Relaxed structures from a DFT study of an O vacancy holding one H in amorphous In-Ga-Zn oxide (In:Ga:Zn = 1:1:2)

They can include metastable forms and reference structures, such as a clean host or a free molecule. Learned potentials proposed many of the starting structures, and made any amorphous part.

A periodic cell (Ga18HIn18O89Zn36, charge +1), relaxed in HSE06:
162
Lattice="12.7859 0 0 0 12.7859 0 0 0 12.7859" pbc="T T T"
O 10.954 7.606 0.049
O 12.306 4.558 0.087
Ga 12.612 8.424 0.206
Zn 11.082 11.508 0.233
In 4.572 10.192 0.418
O 2.873 5.572 0.524
O 12.536 10.254 0.474
O 7.46 12.087 0.513
In 11.581 2.237 0.698
Zn 8.486 3.129 0.7
Zn 7.337 7.377 0.678
O 4.624 12.296 0.72
O 9.602 10.331 0.777
In 10.492 5.566 0.885
O 6.654 2.481 0.974
O 2.658 10.016 1.219
In 0.973 5.524 1.29
O 1.43 12.716 1.276
O 11.158 0.287 1.405
Ga 1.124 10.935 1.439
Zn 6.197 0.568 1.454
O 10.149 3.469 1.597
In 4.466 6.446 1.608
O 0.677 7.594 1.579
O 8.993 6.926 1.688
Zn 9.96 8.631 1.672
Ga 8.553 11.398 1.819
O 0.271 2.502 2.133
O 6.279 7.367 2.376
O 11.831 5.583 2.486
Zn 4.211 11.897 2.649
O 4.741 4.658 2.65
O 4.904 9.975 2.653
H 8.854 12.583 2.763
Zn 6.251 3.484 2.873
In 1.508 1.067 3.041
O 1.612 4.686 3.113
Zn 7.917 6.216 3.148
Ga 11.028 0.365 3.199
O 3.256 2.167 3.232
O 7.934 4.336 3.198
O 3.197 7.247 3.19
Zn 12.281 7.278 3.208
In 2.856 9.243 3.205
O 8.119 10.124 3.184
O 0.924 10.364 3.2
O 5.72 0.186 3.35
Zn 12.49 3.885 3.337
O 11.064 8.741 3.299
Zn 9.639 3.536 3.518
Ga 3.301 3.956 3.484
O 9.71 1.524 3.748
In 6.423 8.873 3.761
Ga 12.119 10.051 4.005
O 10.85 11.453 4.01
O 2.918 12.493 3.977
O 12.535 0.828 4.202
Zn 2.065 6.19 4.362
Ga 9.186 10.779 4.525
Ga 4.319 1.204 4.556
O 5.602 2.64 4.593
O 11.122 3.933 4.7
O 8.009 7.436 4.677
Zn 6.352 11.893 4.888
O 0.285 6.677 4.975
O 3.13 4.698 5.246
Ga 8.966 1.162 5.337
O 3.11 9.674 5.261
O 8.301 12.24 5.446
O 6.54 10.011 5.485
Zn 11.519 5.52 5.631
O 12.581 9.617 5.744
Zn 3.071 11.546 5.731
O 5.057 7.425 5.822
O 4.887 12.563 5.895
Ga 12.234 1.156 5.953
O 8.13 2.643 5.989
Zn 6.915 6.593 5.995
Zn 9.327 8.062 6.028
O 3.304 1.762 6.073
O 9.696 9.981 6.101
Ga 6.35 3.147 6.152
Zn 4.496 5.612 6.265
O 10.443 1.39 6.515
Ga 3.744 8.53 6.533
O 6.348 4.913 6.624
O 10.907 7.166 6.73
In 0.27 7.86 6.7
O 0.55 2.299 6.881
In 2.519 3.436 6.928
Zn 9.567 3.416 6.921
O 12.748 12.501 6.923
O 2.295 7.571 7.169
Ga 6.444 9.316 7.187
In 11.729 10.789 7.159
Zn 8.621 11.256 7.241
O 10.929 4.589 7.36
O 7.653 7.879 7.356
In 4.32 0.694 7.684
O 1.064 4.766 7.742
O 2.659 11.904 7.677
O 5.732 2.372 7.754
O 4.766 9.266 7.917
Zn 1.33 0.688 8.022
O 3.804 4.935 7.998
O 10.252 11.576 8.341
O 7.977 0.361 8.418
In 12.389 3.449 8.359
O 7.308 10.439 8.361
In 10.04 0.853 8.545
O 2.834 1.979 8.646
O 0.306 9.963 8.615
In 2.192 6.15 8.745
In 10.929 6.213 8.701
O 9.164 2.783 8.826
O 0.002 7.199 8.802
Zn 7.733 7.137 9.072
Ga 1.78 11.033 9.107
In 7.141 2.147 9.209
O 11.788 1.629 9.286
Zn 5.237 4.839 9.251
O 5.201 12.3 9.253
Ga 7.011 11.911 9.451
Zn 4.605 10.376 9.55
O 6.253 6.349 9.941
O 9.319 6.514 9.902
Ga 12.536 8.725 9.886
O 1.107 12.579 9.868
O 11.474 4.436 10.033
O 10.769 9.071 10.182
O 2.833 10.046 10.193
Zn 10.11 10.866 10.197
Ga 3.127 2.595 10.329
O 3.233 6.725 10.413
Ga 12.414 0.522 10.636
O 7.3 3.719 10.565
O 1.888 3.962 10.551
In 9.568 3.698 10.692
O 8.338 11.588 10.729
O 4.572 3.73 10.8
O 6.583 1.091 11.026
O 11.11 12.199 11.202
Zn 0.158 3.846 11.273
Zn 5.154 7.206 11.278
Zn 2.642 8.44 11.334
Zn 9.662 7.94 11.366
O 0.709 8.312 11.374
O 5.572 10.695 11.351
O 3.418 1.242 11.521
Zn 7.279 5.436 11.492
Zn 4.949 12.721 11.48
Zn 3.185 5.092 11.553
Zn 8.341 0.476 11.899
O 0.183 1.771 11.905
Zn 5.977 2.832 11.918
O 7.854 8.455 11.932
O 9.536 2.023 12.032
Zn 7.475 10.336 11.976
O 8.973 4.875 12.332
Zn 1.911 0.881 12.537
O 4.214 8.269 12.54
O 5.965 6.084 12.751
